Relaxed surfaces of ZnAgGaS3 (I-42d)

Miller indices refer to the conventional cell with roughly a = 5.6 Å, c = 32.4 Å. A slab's termination, or an adsorbate's site, needn't be the most stable one. Unless it was free, the lattice is the bulk crystal's, which may come from another functional.

A (103) slab (12 Ag, 12 Ga, 36 S and 12 Zn atoms), relaxed in r2SCAN with the first 34 atoms held:
72
Lattice="5.608 0 0 -2.804 17.9792 0 0 0 29.7835" pbc="T T F"
Ag 2.804 2.264 11.432
Zn 0 8.334 11.473
Ag 2.804 14.403 11.513
S 1.534 6.615 12.028
S -1.242 12.5 12.092
S 4.338 0.407 12.156
Ag 2.804 10.597 12.671
Zn 0 16.667 12.712
Ag 0 4.758 12.752
S -1.295 8.729 13.417
S 1.402 2.78 13.473
S 1.295 14.837 13.478
Ga 0 13.009 13.948
Ga 0 1.034 13.954
Zn 2.804 7.022 13.951
S -1.534 17.174 14.445
S 1.242 11.189 14.57
S 4.074 5.203 14.695
Ga 2.804 3.364 15.187
Ga 0 9.368 15.193
Zn 2.804 15.355 15.19
S 4.206 1.618 15.668
S 1.295 7.541 15.662
S -1.295 13.648 15.723
Zn 0 5.71 16.429
Ag 0 17.619 16.388
Ag 2.804 11.78 16.469
S 1.534 3.991 16.984
S -1.242 9.877 17.048
S 1.534 15.762 17.113
Ag 2.804 7.974 17.627
Ag 0 2.134 17.709
Zn 0 14.043 17.668
S 4.313 6.105 18.374
S 4.336 2.997 7.148
Zn 3.195 1.52 8.337
S 1.643 5.256 8.302
S 1.43 17.38 8.439
Ag 0.057 6.967 8.498
S -1.463 11.597 8.466
Ga -0.013 3.678 8.814
S 1.357 13.755 9.439
S 1.262 1.835 9.524
Zn 3.053 10.027 9.518
Ga 0.408 15.723 9.487
S 3.949 7.904 9.788
Ga -0.098 12.086 10.119
Zn 0.026 0.032 10.21
Ga 2.761 5.914 10.2
S 4.274 4.269 10.681
S 1.171 10.213 10.734
S -1.29 16.269 10.813
S 1.179 12.164 18.398
S 1.466 0.126 18.456
Zn 2.833 4.406 18.886
Ga 2.756 16.476 18.934
Ga -0.072 10.292 18.991
S -1.647 14.497 19.343
S 4.026 2.529 19.617
S 1.237 8.518 19.556
Zn 3.037 12.411 19.598
Ga -0.063 6.71 20.235
Ga 2.786 0.691 20.327
S 1.249 4.814 20.56
S -1.333 10.979 20.716
Ag 0.056 15.399 20.668
S 1.652 17.099 20.842
Zn 0.317 2.681 20.871
Ag 3.156 8.725 21.112
Ag 2.914 5.847 21.867
S 1.537 1.267 22.043
S -0.848 7.225 22.262
